Relaxed structures: amorphous SiO2/HfO2 with an oxide layer of 75% Ca and 25% Al

Each slab has the added oxide between SiO2 below and HfO2 above. Learned potentials melted, quenched and relaxed it. DFT then relaxed only its middle, for up to 12 steps.

A slab (Al2Ca6Hf24O105Si24), relaxed in r2SCAN:
161
Lattice="10.5 0 0 0 10.5 0 0 0 29" pbc="T T F"
O 7.371 4.934 5.487
O 4.651 5.591 5.46
O 1.428 1.684 5.735
O 9.384 2.866 5.729
O 2.756 3.813 5.696
O 6.246 7.569 5.674
O 9.777 0.232 5.999
Si 6.162 5.963 5.977
O 4.251 1.66 6.161
Si 10.389 1.69 6.303
O 6.855 2.518 6.339
Si 8.045 3.649 6.316
Si 3.29 5.213 6.278
O 2.093 6.323 6.29
O 6.211 10.37 6.3
Si 2.782 2.344 6.383
O 8.3 8.687 6.447
O 0.492 8.458 6.638
Si 6.706 8.83 6.62
Si 5.757 1.38 6.775
Si 9.676 9.382 6.883
Si 1.117 7.121 7.329
O 6.214 5.723 7.582
O 8.59 4.231 7.756
O 3.717 4.89 7.808
O 10.267 6.33 7.815
O 10.495 1.789 7.935
O 2.528 2.356 8.002
O 6.161 8.542 8.117
O 5.701 1.542 8.387
O 9.468 9.701 8.454
O 0.676 4.146 8.62
Si 9.78 4.975 8.581
Si 5.046 5.304 8.614
O 2.06 7.514 8.6
Si 1.121 2.605 8.776
O 5.543 3.919 9.334
Si 6.253 8.858 9.71
Si 5.709 2.396 9.766
O 4.752 6.227 9.92
Si 9.905 9.609 9.948
O 9.133 5.413 10.028
Si 1.687 7.911 10.137
O 4.717 9.159 10.125
O 0.985 9.384 10.12
O 1.217 2.035 10.257
O 9.216 8.201 10.342
O 7 10.167 10.331
O 9.361 0.517 10.499
O 7.226 2.271 10.451
O 6.799 7.538 10.482
O 0.761 6.696 10.67
Si 9.665 6.755 10.839
O 4.675 1.84 10.894
Si 7.866 0.867 10.987
Si 5.747 6.525 11.24
O 2.728 8.072 11.334
Si 4.121 8.824 11.578
Si 0.935 2.066 11.882
O 6.306 5.266 12.004
Ca 8.407 4.211 12.114
O 10.404 3.22 12.204
Si 4.011 1.398 12.347
O 9.137 6.552 12.339
O 4.99 7.621 12.288
O 3.856 10.216 12.372
O 0.353 0.622 12.515
O 2.494 1.998 12.45
O 8.13 1.168 12.585
O 8.846 9.27 12.747
Si 9.393 0.232 13.235
Si 9.267 7.849 13.461
O 4.891 1.881 13.592
O 0.315 8.037 13.764
Ca 1.852 9.816 13.913
Ca 4.874 4.009 14.358
O 8.2 7.397 14.549
O 9.591 0.421 14.776
Ca 1.311 6.553 15.097
O 3.247 0.395 15.241
O 6.726 5.012 15.199
Ca 4.778 7.066 15.221
O 2.913 8.263 15.203
O 3.203 5.17 15.279
Ca 7.913 1.769 15.418
O 9.811 5.133 15.369
Al 8.246 5.892 15.417
O 6.343 0.222 15.518
Al 4.816 1.135 15.568
O 5.223 2.82 16.264
Hf 2.943 9.524 16.818
O 5.032 8.405 16.929
O 0.996 8.498 16.972
O 1.236 3.385 17.081
O 8.289 3.369 17.071
O 1.281 0.465 17.238
O 4.814 5.691 17.238
O 1.253 5.895 17.224
O 8.114 5.947 17.186
O 8.291 8.668 17.189
O 4.614 0.395 17.323
O 8.352 0.68 17.274
Hf 2.895 4.686 17.275
Hf 6.516 4.512 17.407
Hf 10.072 4.529 17.427
Hf 6.567 9.814 17.406
Hf 10.015 9.823 17.577
O 3.252 3.105 18.495
Hf 1.364 1.908 18.629
O 3.043 8.344 18.595
Hf 4.798 7.198 18.69
Hf 1.262 7.288 18.712
Hf 8.241 7.284 18.749
Hf 4.725 1.779 18.761
Hf 8.29 2.027 18.754
O 6.413 3.065 18.794
O 10.042 3.077 18.901
O 6.489 8.344 18.983
O 10.022 8.404 19.048
O 6.542 0.548 19.122
O 2.99 5.84 19.107
O 6.542 5.784 19.14
O 9.977 5.836 19.084
O 10.042 0.593 19.183
O 2.984 0.705 19.274
O 1.267 1.741 20.832
O 4.762 1.739 20.826
O 8.271 1.743 20.824
O 1.268 6.99 20.828
O 4.765 6.99 20.828
O 8.268 6.993 20.826
O 1.266 4.468 21.022
O 4.763 4.469 21.017
O 8.264 4.471 21.018
O 1.268 9.716 21.02
O 4.764 9.719 21.024
O 8.267 9.722 21.02
Hf 3.015 0.337 21.317
Hf 6.515 0.336 21.311
Hf 10.019 0.339 21.313
Hf 3.014 5.588 21.313
Hf 6.514 5.588 21.311
Hf 10.015 5.587 21.311
Hf 1.265 3.003 22.413
Hf 4.763 3.002 22.407
Hf 8.265 3.001 22.406
Hf 1.266 8.252 22.411
Hf 4.765 8.251 22.412
Hf 8.266 8.254 22.408
O 3.016 1.714 22.786
O 6.516 1.712 22.777
O 10.015 1.713 22.783
O 3.015 4.155 22.839
O 6.512 4.152 22.833
O 10.013 4.154 22.837
O 3.015 6.963 22.783
O 6.517 6.963 22.78
O 10.016 6.964 22.78
O 3.014 9.404 22.844
O 6.516 9.404 22.837
O 10.016 9.406 22.837

A slab (Al2Ca6Hf24O105Si24), relaxed in r2SCAN:
161
Lattice="10.5 0 0 0 10.5 0 0 0 29" pbc="T T F"
O 0.847 8.879 5.318
O 0.932 1.259 5.534
O 0.265 6.257 5.645
O 2.784 7.264 5.66
Si 1.23 7.497 6.088
O 1.045 3.868 6.239
Si 0.783 10.255 6.169
O 8.918 4.305 6.307
O 5.348 8.243 6.271
O 4.71 5.647 6.398
Si 4.135 7.156 6.517
Si 10.377 4.962 6.552
Si 1.398 2.364 6.663
O 9.794 10.191 6.766
O 8.168 1.87 6.889
O 2.973 2.084 6.964
O 4.761 0.127 7.055
O 6.418 3.913 7.085
O 2.071 10.156 7.188
Si 7.937 3.423 7.262
Si 5.804 9.42 7.339
O 7.31 9.97 7.27
Si 8.584 0.428 7.513
Si 3.33 0.616 7.594
Si 5.347 4.935 7.714
O 1.03 7.616 7.718
O 0.608 2.029 8.044
O 10.328 5.417 8.114
O 3.703 7.353 8.076
O 4.253 4.157 8.623
O 5.888 6.121 8.736
O 8.192 3.64 8.836
O 5.713 8.797 8.842
Si 0.256 6.779 8.883
O 9.165 0.664 9.034
Si 4.938 7.411 9.133
O 3.46 0.611 9.201
O 9.625 7.924 9.361
Si 10.459 1.582 9.454
O 1.831 4.16 9.913
Si 3.381 3.994 10.085
O 1.166 1.038 10.377
Si 8.247 3.298 10.393
O 9.774 2.648 10.474
O 0.645 6.547 10.474
Si 2.77 1.05 10.571
O 4.725 7.514 10.684
O 3.517 2.473 10.895
O 6.899 2.619 10.929
Si 10.196 7.904 10.885
O 3.933 5.099 11.245
O 0.758 9.027 11.331
Ca 0.35 4.446 11.62
O 8.424 4.366 11.637
O 3.03 10.332 11.716
Si 4.086 6.607 11.849
O 9.066 7.699 11.979
O 2.76 7.51 12.139
Si 2.088 9.002 12.272
Al 7.042 3.484 12.505
O 5.101 6.835 13.089
Ca 4.935 0.184 13.179
O 6.759 2.057 13.466
O 6.322 4.67 13.566
Si 9.238 7.38 13.586
O 0.588 3.52 13.684
O 10.284 6.149 13.659
O 1.814 9.127 13.819
O 7.674 7.021 14.049
Si 6.241 6.189 14.084
O 9.649 8.689 14.412
O 2.914 5.483 14.457
O 0.963 0.986 14.583
O 4.989 9.325 14.845
O 4.689 1.665 14.895
Si 0.427 2.443 14.883
Hf 1.103 5.219 14.934
Si 6.291 1.932 15.014
Al 0.548 9.78 15.009
O 9.355 2.345 15.34
Ca 3.445 7.668 15.384
O 7.269 0.677 15.522
Ca 4.508 4.241 15.513
O 5.674 6.302 15.597
Ca 7.183 8.854 15.647
O 6.481 3.165 16.011
O 1.172 3.372 16.107
Si 8.698 1.169 16.244
O 1.186 6.594 16.3
O 9.648 10.377 16.325
Ca 3.877 0.075 16.404
O 1.703 9.493 16.35
O 8.134 1.783 17.631
O 4.439 7.995 17.622
O 7.258 8.066 17.688
O 5.041 1.522 17.832
O 4.746 4.638 17.791
O 7.262 4.914 17.963
O 9.968 4.868 17.954
O 9.914 8.311 17.976
Hf 6.403 3.064 18.119
Hf 6.055 6.57 18.095
Hf 0.79 9.888 18.102
O 0.215 1.404 18.173
Hf 0.6 6.65 18.222
Hf 0.84 3.336 18.311
O 2.756 10.421 18.622
O 1.949 5.187 18.728
O 1.795 8.105 18.998
O 2.598 2.816 19.157
Hf 8.493 8.403 19.436
Hf 3.693 8.49 19.383
Hf 3.966 1.292 19.477
Hf 8.962 1.293 19.515
Hf 3.682 4.641 19.481
Hf 8.623 4.915 19.532
O 7.755 10.229 19.481
O 7.69 3.027 19.706
O 4.645 6.56 19.808
O 7.383 6.641 19.755
O 5.041 3.106 19.954
O 10.213 3.206 19.98
O 9.992 6.548 19.982
O 4.863 10.033 20.026
O 10.252 10.085 19.97
O 3.717 1.345 21.62
O 8.964 1.343 21.617
O 3.712 4.836 21.622
O 8.961 4.836 21.624
O 3.715 8.335 21.623
O 8.963 8.333 21.622
O 0.989 1.339 21.817
O 6.24 1.338 21.812
O 0.987 4.838 21.826
O 6.238 4.837 21.819
O 0.989 8.335 21.82
O 6.239 8.336 21.817
Hf 5.123 3.087 22.105
Hf 10.374 3.087 22.109
Hf 5.124 6.585 22.106
Hf 10.374 6.587 22.112
Hf 5.127 10.088 22.106
Hf 10.377 10.088 22.104
Hf 2.461 1.338 23.204
Hf 7.711 1.338 23.201
Hf 2.46 4.836 23.209
Hf 7.709 4.836 23.207
Hf 2.46 8.336 23.207
Hf 7.709 8.336 23.205
O 1.312 3.086 23.636
O 3.752 3.087 23.579
O 6.562 3.086 23.63
O 9.003 3.086 23.581
O 1.311 6.589 23.64
O 3.751 6.586 23.577
O 6.561 6.588 23.633
O 9.001 6.587 23.582
O 1.314 10.088 23.63
O 3.754 10.089 23.576
O 6.564 10.089 23.63
O 9.003 10.09 23.571
